Relaxed structures from a DFT study of Mg on In's site next to a vacancy of O in In2O3 (Ia-3)

They can include metastable forms and reference structures, such as a clean host or a free molecule. Learned potentials proposed many of the starting structures, and made any amorphous part.

A periodic cell (In63MgO95, charge +1), relaxed in r2SCAN:
159
Lattice="-10.1569 0 10.1569 -10.1569 0 -10.1569 0 -10.1569 -10.1569" pbc="T T T"
In -10.428 -10.092 -17.695
O -8.909 -9.035 -16.774
O -11.702 -8.956 -16.324
In -10.142 -7.593 -15.558
In -7.582 -9.809 -15.199
O -13.668 -8.95 -14.12
O -9.034 -8.584 -14.033
O -11.277 -6.643 -14.038
O -6.259 -9.043 -13.646
In -14.891 -10.148 -12.696
In -4.693 -10.137 -12.654
In -12.702 -7.61 -12.691
In -7.61 -7.621 -12.69
In -10.501 -5.087 -12.713
O -11.356 -9.043 -11.74
O -8.961 -6.194 -11.725
O -14.118 -8.584 -11.353
O -3.976 -8.544 -11.383
O -6.19 -6.651 -11.353
O -8.589 -8.962 -11.272
O -11.726 -6.264 -11.263
O -11.249 -3.514 -11.342
In -10.155 -7.621 -10.503
Mg -2.651 -9.609 -10.293
In -12.697 -9.815 -10.163
In -7.584 -5.463 -10.163
In -12.701 -4.725 -10.155
In -9.968 -2.698 -9.912
In -15.242 -7.622 -9.818
In -5.069 -7.632 -9.812
O -16.822 -8.968 -9.035
O -6.66 -8.959 -9.046
O -1.169 -8.86 -9.003
O -11.28 -8.585 -8.967
O -9.048 -6.639 -8.956
O -13.671 -6.258 -9.035
O -3.488 -6.288 -9.033
O -8.517 -3.929 -9.005
O -14.084 -3.501 -8.91
O -3.874 -9.07 -8.628
O -14.049 -9.04 -8.593
O -16.45 -6.201 -8.595
O -6.261 -6.208 -8.58
O -11.318 -3.792 -8.599
O -9.124 -1.168 -8.645
In -15.585 -10.153 -7.612
In -10.501 -10.156 -7.622
In -5.41 -10.151 -7.642
In -2.551 -7.68 -7.638
In -17.766 -7.609 -7.612
In -12.7 -7.621 -7.624
In -7.613 -7.621 -7.617
In -14.923 -5.11 -7.599
In -9.799 -5.077 -7.6
In -4.724 -5.09 -7.609
In -7.61 -2.539 -7.587
In -12.742 -2.668 -7.469
O -8.96 -9.035 -6.657
O -11.368 -6.151 -6.678
O -1.203 -6.234 -6.672
O -16.445 -3.965 -6.651
O -14.017 -1.138 -6.667
O -6.27 -3.965 -6.632
O -11.279 -1.558 -6.393
O -16.34 -8.585 -6.27
O -6.188 -8.589 -6.279
O -14.116 -6.662 -6.276
O -3.949 -6.664 -6.274
O -9.046 -3.494 -6.273
O -11.723 -8.943 -6.2
O -18.746 -6.273 -6.2
O -8.585 -6.266 -6.19
O -3.504 -3.881 -6.192
O -6.655 -1.196 -6.193
O -13.722 -3.924 -6.118
In -10.153 -7.612 -5.432
In -15.277 -2.526 -5.409
In -5.064 -2.539 -5.4
In -7.615 -9.806 -5.085
In -12.695 -5.45 -5.052
In -2.539 -5.424 -5.083
In -17.786 -4.738 -5.079
In -7.606 -4.735 -5.061
In -12.714 -0.326 -5.082
In -15.228 -7.624 -4.722
In -5.083 -7.608 -4.732
In -10.143 -2.536 -4.731
O -13.653 -8.955 -3.969
O -16.806 -6.277 -3.963
O -6.641 -6.269 -3.952
O -11.716 -3.869 -3.984
O -8.578 -1.199 -3.958
O -9.037 -8.576 -3.892
O -11.26 -6.637 -3.889
O -1.583 -3.875 -3.941
O -16.355 -3.515 -3.882
O -6.182 -3.503 -3.867
O -14.123 -1.561 -3.895
O -3.959 -1.554 -3.841
O -11.348 -1.113 -3.567
O -6.276 -9.038 -3.508
O -14.036 -6.194 -3.503
O -3.879 -6.182 -3.498
O -19.12 -3.959 -3.512
O -8.949 -3.959 -3.501
In -9.836 -10.13 -2.557
In -17.757 -2.528 -2.572
In -12.701 -2.542 -2.553
In -12.684 -7.613 -2.541
In -7.621 -7.613 -2.542
In -15.581 -5.083 -2.538
In -10.489 -5.079 -2.528
In -5.41 -5.067 -2.517
In -7.594 -2.538 -2.521
In -2.525 -2.491 -2.498
In -9.811 0 -2.543
O -11.374 -9.033 -1.58
O -8.966 -6.213 -1.56
O -14.043 -3.961 -1.574
O -16.424 -1.115 -1.571
O -6.234 -1.109 -1.555
O -3.865 -3.934 -1.542
O -6.196 -6.649 -1.194
O -11.277 -3.501 -1.21
O -19.172 -1.571 -1.229
O -9.032 -1.571 -1.201
O -8.592 -8.972 -1.127
O -11.718 -6.278 -1.099
O -16.822 -3.879 -1.119
O -6.624 -3.873 -1.092
O -13.664 -1.2 -1.127
O -3.379 -1.164 -0.969
In -10.19 -7.682 -0.332
In -15.247 -2.543 -0.346
In -5.029 -2.496 -0.321
In -7.637 -5.43 -0.013
In -12.702 -4.735 -0.001
In -17.778 -0.333 -0.022
In -7.615 -0.347 0
In -10.163 -2.54 0.339
O -8.603 -3.903 1.112
O -11.732 -1.195 1.114
O -9.087 -6.7 1.204
O -14.139 -3.505 1.199
O -16.415 -1.567 1.195
O -6.196 -1.579 1.204
O -11.367 -3.957 1.565
O -8.965 -1.124 1.566
In -9.832 -5.088 2.528
In -12.702 -2.535 2.537
In -7.629 -2.546 2.533
O -14.05 -1.117 3.52
O -9.054 -3.514 3.876
O -11.282 -1.561 3.879
O -6.641 -1.191 3.951
In -12.696 -0.335 5.079
In -10.167 -2.54 5.419
O -8.591 -1.188 6.183
O -11.35 -1.113 6.641

A periodic cell (In63MgO95, charge +2, net moment 1 μB), relaxed in HSEsol:
159
Lattice="-10.0584 0 10.0584 -10.0584 0 -10.0584 0 -10.0584 -10.0584" pbc="T T T"
In -10.388 -10.053 -17.599
O -8.858 -8.945 -16.64
O -11.602 -8.86 -16.191
In -10.059 -7.535 -15.422
In -7.554 -9.729 -15.089
O -13.525 -8.873 -13.953
O -8.97 -8.51 -13.88
O -11.175 -6.608 -13.866
O -6.204 -8.97 -13.55
In -7.509 -7.545 -12.602
In -10.412 -5.009 -12.591
In -12.602 -7.539 -12.544
O -8.832 -6.086 -11.64
O -11.224 -8.956 -11.348
O -3.918 -8.512 -11.27
O -8.47 -8.857 -11.187
O -13.995 -8.543 -11.24
O -6.13 -6.583 -11.249
O -11.166 -3.487 -11.243
O -11.606 -6.23 -11.146
In -9.97 -7.471 -10.538
In -12.68 -9.839 -10.076
In -2.499 -9.718 -10.064
In -7.526 -5.365 -10.062
In -12.573 -4.681 -10.049
In -15.091 -7.522 -9.741
In -5.01 -7.541 -9.734
In -10.061 -2.519 -9.718
O -16.598 -8.87 -8.962
O -6.546 -8.862 -8.972
O -1.087 -8.497 -8.872
O -9.101 -6.717 -8.851
O -13.507 -6.246 -8.932
O -3.493 -6.203 -8.949
O -8.529 -3.904 -8.942
O -13.977 -3.478 -8.869
O -11.602 -1.183 -8.946
O -13.799 -8.95 -8.51
O -3.824 -8.946 -8.518
O -16.268 -6.119 -8.524
O -6.263 -6.14 -8.511
O -11.252 -3.924 -8.5
O -8.867 -1.123 -8.502
In -7.548 -7.594 -7.575
In -14.766 -4.99 -7.555
In -5.337 -10.057 -7.543
In -17.594 -7.527 -7.542
In -2.505 -7.537 -7.546
In -9.757 -5.056 -7.545
In -4.707 -5.034 -7.539
In -12.56 -2.501 -7.534
In -7.561 -2.54 -7.539
In -12.725 -7.516 -7.401
O -8.823 -9.209 -6.752
O -11.31 -6.148 -6.588
O -1.19 -6.113 -6.573
O -16.277 -3.921 -6.575
O -6.243 -3.948 -6.581
O -13.873 -1.093 -6.575
O -11.537 -8.897 -6.334
O -16.178 -8.513 -6.23
O -6.15 -8.514 -6.223
O -3.931 -6.591 -6.219
O -14.061 -6.526 -6.177
O -8.557 -6.311 -6.168
O -8.975 -3.53 -6.206
O -11.141 -1.543 -6.191
O -18.567 -6.209 -6.134
O -13.528 -3.831 -6.133
O -3.505 -3.845 -6.128
O -6.604 -1.204 -6.129
In -10.127 -7.554 -5.387
In -15.07 -2.517 -5.359
In -5.049 -2.523 -5.362
In -7.516 -9.761 -5.034
In -2.533 -5.375 -5.026
In -12.6 -5.333 -4.992
In -17.603 -4.683 -5.03
In -7.569 -4.718 -5.035
In -12.555 -0.326 -5.021
In -15.104 -7.552 -4.67
In -5.034 -7.548 -4.697
In -10.048 -2.506 -4.673
O -13.493 -8.858 -3.982
O -8.967 -8.53 -3.948
O -11.172 -6.572 -3.854
O -16.64 -6.216 -3.931
O -6.601 -6.225 -3.947
O -1.57 -3.855 -3.92
O -11.604 -3.826 -3.914
O -3.926 -1.55 -3.854
O -8.51 -1.186 -3.884
O -16.19 -3.477 -3.838
O -6.15 -3.489 -3.841
O -13.97 -1.551 -3.842
O -6.226 -8.953 -3.487
O -13.902 -6.14 -3.465
O -3.857 -6.144 -3.469
O -18.936 -3.926 -3.483
O -8.874 -3.919 -3.462
O -11.249 -1.062 -3.42
In -12.567 -7.54 -2.512
In -7.556 -7.54 -2.54
In -15.43 -5.027 -2.518
In -10.399 -5.019 -2.5
In -5.379 -5.024 -2.52
In -17.611 -2.518 -2.517
In -12.584 -2.529 -2.521
In -7.538 -2.516 -2.499
In -2.522 -2.515 -2.517
In -14.778 -0.02 -2.54
In -9.71 -0.002 -2.474
In -4.671 -0.01 -2.528
O -11.233 -8.941 -1.559
O -8.87 -6.136 -1.563
O -16.285 -1.109 -1.553
O -6.21 -1.101 -1.556
O -13.907 -3.938 -1.549
O -3.843 -3.934 -1.547
O -6.139 -6.576 -1.204
O -11.171 -3.449 -1.175
O -19.018 -1.555 -1.182
O -8.499 -8.87 -1.138
O -11.607 -6.2 -1.102
O -16.653 -3.844 -1.107
O -6.584 -3.835 -1.095
O -8.939 -1.52 -1.099
O -13.576 -1.243 -1.113
O -3.468 -1.188 -1.105
In -10.051 -7.534 -0.341
In -15.122 -2.545 -0.335
In -5.021 -2.511 -0.34
In -7.557 -5.342 -0.003
In -12.582 -4.681 0.004
In -17.605 -0.34 -0.005
In -7.501 -0.321 0.01
In -10.1 -2.472 0.355
O -8.53 -3.759 1.102
O -8.946 -6.54 1.185
O -13.984 -3.461 1.195
O -16.205 -1.56 1.191
O -6.122 -1.548 1.192
O -11.519 -1.027 1.171
O -11.257 -3.869 1.559
O -8.804 -0.93 1.713
In -9.725 -4.998 2.525
In -12.593 -2.504 2.534
In -7.52 -2.498 2.539
In -15.447 -0.013 2.515
Mg -10.409 -0.239 2.71
O -13.919 -1.089 3.463
O -8.949 -3.46 3.842
O -11.208 -1.606 3.886
O -6.531 -1.198 3.938
In -12.566 -0.348 5.004
In -10.069 -2.527 5.382
O -8.509 -1.194 6.137
O -11.252 -1.099 6.583
In -9.721 -0.007 7.536

A periodic cell (In63MgO95, charge +1), relaxed in HSEsol:
159
Lattice="-10.0584 0 10.0584 -10.0584 0 -10.0584 0 -10.0584 -10.0584" pbc="T T T"
In -10.323 -9.993 -17.523
O -8.82 -8.948 -16.608
O -11.585 -8.867 -16.164
In -10.044 -7.519 -15.406
In -7.508 -9.715 -15.051
O -13.537 -8.861 -13.984
O -8.947 -8.503 -13.895
O -11.167 -6.576 -13.899
O -6.2 -8.956 -13.515
In -14.747 -10.05 -12.573
In -12.578 -7.535 -12.567
In -7.537 -7.548 -12.567
In -10.398 -5.037 -12.589
In -4.649 -10.041 -12.532
O -11.248 -8.956 -11.624
O -8.873 -6.133 -11.609
O -3.944 -8.461 -11.277
O -8.508 -8.874 -11.162
O -13.981 -8.503 -11.244
O -6.129 -6.585 -11.244
O -11.61 -6.204 -11.152
O -11.139 -3.481 -11.232
In -10.057 -7.547 -10.4
Mg -2.626 -9.515 -10.193
In -12.574 -9.721 -10.065
In -7.51 -5.411 -10.064
In -12.578 -4.678 -10.056
In -9.867 -2.676 -9.817
In -5.019 -7.558 -9.715
In -15.094 -7.548 -9.723
O -6.593 -8.871 -8.959
O -16.657 -8.88 -8.948
O -1.153 -8.77 -8.91
O -11.17 -8.504 -8.879
O -8.962 -6.573 -8.867
O -13.54 -6.198 -8.948
O -3.456 -6.228 -8.946
O -8.434 -3.892 -8.918
O -13.947 -3.468 -8.821
O -9.035 -1.158 -8.565
O -13.912 -8.953 -8.512
O -3.837 -8.978 -8.539
O -16.292 -6.14 -8.515
O -6.202 -6.147 -8.497
O -11.21 -3.753 -8.518
In -5.358 -10.054 -7.567
In -2.525 -7.603 -7.563
In -12.577 -7.547 -7.55
In -15.433 -10.054 -7.539
In -10.399 -10.057 -7.548
In -17.592 -7.534 -7.538
In -7.54 -7.547 -7.542
In -14.779 -5.061 -7.526
In -9.705 -5.028 -7.527
In -4.679 -5.04 -7.535
In -7.535 -2.515 -7.514
In -12.618 -2.647 -7.391
O -8.872 -8.949 -6.59
O -1.193 -6.171 -6.604
O -11.259 -6.09 -6.612
O -16.287 -3.927 -6.585
O -6.211 -3.927 -6.566
O -13.878 -1.128 -6.6
O -11.168 -1.54 -6.338
O -16.181 -8.503 -6.211
O -6.127 -8.508 -6.219
O -13.98 -6.596 -6.217
O -3.912 -6.597 -6.214
O -8.96 -3.461 -6.215
O -11.607 -8.854 -6.139
O -18.567 -6.214 -6.139
O -8.505 -6.207 -6.129
O -13.592 -3.887 -6.056
O -3.472 -3.841 -6.132
O -6.589 -1.186 -6.132
In -10.054 -7.538 -5.378
In -15.129 -2.501 -5.355
In -5.015 -2.514 -5.348
In -7.541 -9.712 -5.035
In -12.572 -5.398 -5.002
In -2.514 -5.371 -5.033
In -17.613 -4.693 -5.029
In -7.532 -4.689 -5.012
In -12.591 -0.322 -5.034
In -15.08 -7.55 -4.676
In -5.034 -7.534 -4.687
In -10.045 -2.512 -4.688
O -13.523 -8.867 -3.932
O -8.95 -8.495 -3.853
O -16.641 -6.218 -3.925
O -6.575 -6.21 -3.914
O -11.601 -3.83 -3.948
O -1.565 -3.836 -3.903
O -13.986 -1.544 -3.856
O -8.498 -1.189 -3.921
O -11.15 -6.57 -3.849
O -16.195 -3.484 -3.842
O -6.122 -3.471 -3.829
O -3.921 -1.538 -3.804
O -6.217 -8.951 -3.475
O -13.899 -6.134 -3.471
O -3.84 -6.121 -3.466
O -18.932 -3.922 -3.479
O -8.861 -3.921 -3.471
O -11.24 -1.102 -3.537
In -9.74 -10.032 -2.533
In -12.562 -7.54 -2.516
In -7.546 -7.539 -2.517
In -15.429 -5.034 -2.513
In -10.387 -5.03 -2.504
In -5.358 -5.018 -2.493
In -17.585 -2.504 -2.548
In -12.577 -2.517 -2.529
In -7.522 -2.514 -2.497
In -2.501 -2.468 -2.476
In -9.717 0 -2.519
O -11.262 -8.942 -1.566
O -13.905 -3.923 -1.557
O -16.266 -1.104 -1.554
O -8.877 -6.151 -1.543
O -3.826 -3.897 -1.525
O -6.177 -1.098 -1.538
O -6.134 -6.583 -1.184
O -11.167 -3.469 -1.201
O -18.987 -1.554 -1.218
O -8.947 -1.553 -1.192
O -8.51 -8.883 -1.115
O -11.602 -6.218 -1.088
O -16.657 -3.84 -1.107
O -6.559 -3.834 -1.081
O -13.534 -1.19 -1.115
O -3.354 -1.157 -0.966
In -10.091 -7.605 -0.328
In -15.099 -2.518 -0.342
In -4.982 -2.472 -0.317
In -7.563 -5.376 -0.013
In -12.578 -4.69 -0.002
In -17.606 -0.33 -0.022
In -7.541 -0.343 0
In -10.064 -2.516 0.335
O -8.521 -3.863 1.101
O -11.616 -1.185 1.102
O -8.999 -6.632 1.194
O -14.003 -3.473 1.188
O -6.135 -1.562 1.194
O -16.256 -1.549 1.185
O -11.258 -3.92 1.547
O -8.876 -1.113 1.548
In -9.737 -5.038 2.504
In -12.579 -2.51 2.512
In -7.555 -2.521 2.508
O -13.912 -1.105 3.487
O -8.967 -3.482 3.837
O -11.172 -1.544 3.84
O -6.575 -1.181 3.914
In -12.572 -0.332 5.029
In -10.068 -2.515 5.365
O -8.509 -1.179 6.122
O -11.241 -1.102 6.574
